Relaxed structures from a DFT study of BH2F adsorbed on Mo(110) precovered with 23.2 B per nm²

They can include metastable forms and reference structures, such as a clean host or a free molecule. Learned potentials proposed many of the starting structures, and made any amorphous part.

A slab (B27FH2Mo64), relaxed in rev-vdW-DF2 with the first 32 atoms held:
94
Lattice="10.9074 0 0 -3.6358 10.2836 0 0 0 25" pbc="T T F"
Mo 0 0 6
Mo 2.727 0 6
Mo 5.454 0 6
Mo 8.181 0 6
Mo -0.909 2.571 6
Mo 1.818 2.571 6
Mo 4.545 2.571 6
Mo 7.272 2.571 6
Mo -1.818 5.142 6
Mo 0.909 5.142 6
Mo 3.636 5.142 6
Mo 6.363 5.142 6
Mo -2.727 7.713 6
Mo 0 7.713 6
Mo 2.727 7.713 6
Mo 5.454 7.713 6
Mo 0.909 1.285 8.226
Mo 3.636 1.285 8.226
Mo 6.363 1.285 8.226
Mo 9.089 1.285 8.226
Mo 0 3.856 8.226
Mo 2.727 3.856 8.226
Mo 5.454 3.856 8.226
Mo 8.181 3.856 8.226
Mo -0.909 6.427 8.226
Mo 1.818 6.427 8.226
Mo 4.545 6.427 8.226
Mo 7.272 6.427 8.226
Mo -1.818 8.998 8.226
Mo 0.909 8.998 8.226
Mo 3.636 8.998 8.226
Mo 6.363 8.998 8.226
Mo 4.546 2.596 10.322
Mo 6.344 5.127 10.319
Mo -2.706 7.724 10.324
Mo -0.915 10.262 10.324
Mo 10.895 0.006 10.523
Mo 1.75 2.606 10.471
Mo 7.287 2.559 10.521
Mo -1.764 5.087 10.468
Mo 3.581 5.189 10.479
Mo 0.056 7.678 10.473
Mo 2.748 7.746 10.529
Mo 5.408 7.763 10.466
Mo 1.878 10.261 10.468
Mo 8.192 0.015 10.603
Mo 9.99 2.556 10.606
Mo 0.89 5.113 10.551
Mo 3.621 1.307 12.294
Mo 7.275 6.417 12.288
Mo 5.309 3.946 12.502
Mo -1.674 8.885 12.512
Mo 1.83 6.471 12.697
Mo 0.992 1.16 12.773
Mo 6.259 1.389 12.81
Mo 2.768 3.738 12.845
Mo 8.05 3.901 12.783
Mo -1.05 6.406 12.8
Mo 4.698 6.42 12.819
Mo 6.491 8.928 12.807
Mo 0.857 9.169 12.812
Mo 3.651 9.016 12.908
Mo 9.089 1.284 12.958
Mo 0.009 3.849 13.007
B 2.701 0.111 14.068
B 4.568 2.459 14.079
B 6.476 5.145 14.07
B 8.061 7.687 14.071
B 3.146 5.494 14.221
B 0.481 7.392 14.212
B 6.304 3.263 14.336
B -2.663 9.593 14.335
B 4.379 0.712 14.401
B 2.901 1.855 14.433
B 8.053 5.916 14.422
B 6.475 6.929 14.401
B 10.507 0.266 14.538
B 7.666 2.288 14.543
B 1.424 2.764 14.512
B -1.478 4.852 14.503
B 0.225 5.707 14.542
B 3.388 7.196 14.5
B 5.072 7.997 14.513
B 2.01 8.178 14.493
B 2.218 10.026 14.51
B 7.469 0.473 14.572
B -0.209 2.064 14.565
B 9.296 3.069 14.568
B 5.227 9.765 14.569
B 1.673 4.647 14.681
H 1.696 4.152 15.871
B 0.754 5.318 16.215
H -0.007 4.559 16.765
F 1.433 6.213 16.957

A slab (B27FH2Mo64), relaxed in rev-vdW-DF2 with the first 32 atoms held:
94
Lattice="10.9074 0 0 -3.6358 10.2836 0 0 0 25" pbc="T T F"
Mo 0 0 6
Mo 2.727 0 6
Mo 5.454 0 6
Mo 8.181 0 6
Mo -0.909 2.571 6
Mo 1.818 2.571 6
Mo 4.545 2.571 6
Mo 7.272 2.571 6
Mo -1.818 5.142 6
Mo 0.909 5.142 6
Mo 3.636 5.142 6
Mo 6.363 5.142 6
Mo -2.727 7.713 6
Mo 0 7.713 6
Mo 2.727 7.713 6
Mo 5.454 7.713 6
Mo 0.909 1.285 8.226
Mo 3.636 1.285 8.226
Mo 6.363 1.285 8.226
Mo 9.089 1.285 8.226
Mo 0 3.856 8.226
Mo 2.727 3.856 8.226
Mo 5.454 3.856 8.226
Mo 8.181 3.856 8.226
Mo -0.909 6.427 8.226
Mo 1.818 6.427 8.226
Mo 4.545 6.427 8.226
Mo 7.272 6.427 8.226
Mo -1.818 8.998 8.226
Mo 0.909 8.998 8.226
Mo 3.636 8.998 8.226
Mo 6.363 8.998 8.226
Mo 4.555 2.596 10.322
Mo 6.354 5.131 10.335
Mo -2.715 7.719 10.326
Mo -0.917 10.261 10.318
Mo 10.89 0.011 10.517
Mo 1.75 2.6 10.47
Mo 7.281 2.562 10.524
Mo -1.762 5.088 10.478
Mo 0.89 5.114 10.539
Mo 3.592 5.176 10.47
Mo 0.056 7.676 10.478
Mo 2.748 7.741 10.53
Mo 5.414 7.758 10.475
Mo 1.881 10.254 10.469
Mo 8.19 0.013 10.592
Mo 9.988 2.555 10.6
Mo 3.632 1.281 12.282
Mo 7.311 6.419 12.323
Mo 5.301 3.958 12.515
Mo -1.698 8.913 12.482
Mo 1.847 6.439 12.669
Mo 1 1.183 12.815
Mo 6.254 1.375 12.793
Mo 2.759 3.702 12.804
Mo 8.028 3.905 12.821
Mo 4.701 6.436 12.8
Mo -1.036 6.453 12.846
Mo 6.48 8.937 12.8
Mo 0.845 9.127 12.827
Mo 9.079 1.27 12.932
Mo -0.024 3.844 12.95
Mo 3.639 9.015 12.913
B 2.698 0.108 14.062
B 4.566 2.447 14.075
B 6.459 5.173 14.055
B 8.058 7.745 14.083
B 6.283 3.249 14.34
B 3.148 5.493 14.26
B 0.524 7.361 14.26
B -2.672 9.586 14.338
B 4.373 0.698 14.403
B 2.891 1.85 14.409
B 6.448 6.976 14.373
B 10.498 0.273 14.539
B 7.651 2.273 14.523
B 1.427 2.815 14.52
B 9.298 3.021 14.495
B 1.656 4.669 14.525
B 0.32 5.676 14.47
B 8.031 5.971 14.491
B 3.402 7.183 14.516
B 5.063 8.012 14.506
B 2.027 8.162 14.511
B 2.21 10.025 14.505
B 7.459 0.475 14.564
B -0.203 2.08 14.579
B 5.228 9.781 14.569
B -1.417 4.842 14.652
H -0.98 4.908 15.862
B 8.653 5.558 16.177
H -1.789 6.546 16.679
F 7.903 4.708 16.901

A slab (B27FH2Mo64), relaxed in rev-vdW-DF2 with the first 32 atoms held:
94
Lattice="10.9074 0 0 -3.6358 10.2836 0 0 0 25" pbc="T T F"
Mo 0 0 6
Mo 2.727 0 6
Mo 5.454 0 6
Mo 8.181 0 6
Mo -0.909 2.571 6
Mo 1.818 2.571 6
Mo 4.545 2.571 6
Mo 7.272 2.571 6
Mo -1.818 5.142 6
Mo 0.909 5.142 6
Mo 3.636 5.142 6
Mo 6.363 5.142 6
Mo -2.727 7.713 6
Mo 0 7.713 6
Mo 2.727 7.713 6
Mo 5.454 7.713 6
Mo 0.909 1.285 8.226
Mo 3.636 1.285 8.226
Mo 6.363 1.285 8.226
Mo 9.089 1.285 8.226
Mo 0 3.856 8.226
Mo 2.727 3.856 8.226
Mo 5.454 3.856 8.226
Mo 8.181 3.856 8.226
Mo -0.909 6.427 8.226
Mo 1.818 6.427 8.226
Mo 4.545 6.427 8.226
Mo 7.272 6.427 8.226
Mo -1.818 8.998 8.226
Mo 0.909 8.998 8.226
Mo 3.636 8.998 8.226
Mo 6.363 8.998 8.226
Mo 4.558 2.596 10.307
Mo 6.345 5.123 10.311
Mo -2.713 7.729 10.321
Mo -0.922 10.265 10.324
Mo 10.889 0.013 10.539
Mo 1.754 2.598 10.48
Mo 7.293 2.557 10.528
Mo -1.771 5.092 10.468
Mo 0.892 5.115 10.533
Mo 3.583 5.179 10.48
Mo 0.046 7.679 10.481
Mo 2.746 7.737 10.533
Mo 5.406 7.761 10.476
Mo 1.881 10.255 10.467
Mo 8.194 0.01 10.6
Mo 9.993 2.554 10.601
Mo 3.658 1.312 12.261
Mo 7.26 6.408 12.269
Mo 5.321 3.95 12.491
Mo -1.7 8.91 12.512
Mo 1.819 6.425 12.682
Mo 6.273 1.38 12.811
Mo 2.777 3.719 12.829
Mo 8.06 3.91 12.817
Mo -1.055 6.44 12.832
Mo 4.688 6.418 12.829
Mo 0.846 9.131 12.833
Mo 1.023 1.157 12.9
Mo -0.011 3.85 12.867
Mo 6.497 8.924 12.861
Mo 3.637 9.007 12.869
Mo 9.098 1.276 12.967
B 2.777 0.127 14.006
B 8.07 7.643 14.029
B 4.583 2.461 14.069
B 6.477 5.146 14.069
B 6.3 3.255 14.334
B 3.12 5.503 14.271
B 0.512 7.349 14.253
B 4.404 0.714 14.375
B 2.909 1.867 14.379
B 8.063 5.9 14.383
B 6.475 6.919 14.383
B 7.666 2.291 14.533
B 1.417 2.85 14.509
B 1.622 4.676 14.542
B -1.423 4.849 14.506
B 0.24 5.654 14.526
B 3.399 7.193 14.537
B 5.055 7.996 14.505
B 2.018 8.169 14.525
B -2.616 9.539 14.503
B 2.227 10.006 14.505
B 10.481 0.29 14.563
B 7.463 0.469 14.573
B -0.205 2.127 14.567
B 9.318 3.089 14.576
B 5.195 9.763 14.551
H -2.159 9.375 15.66
B -3.452 10.2 16.188
H 0.859 0.749 16.735
F 6.84 9.263 16.937
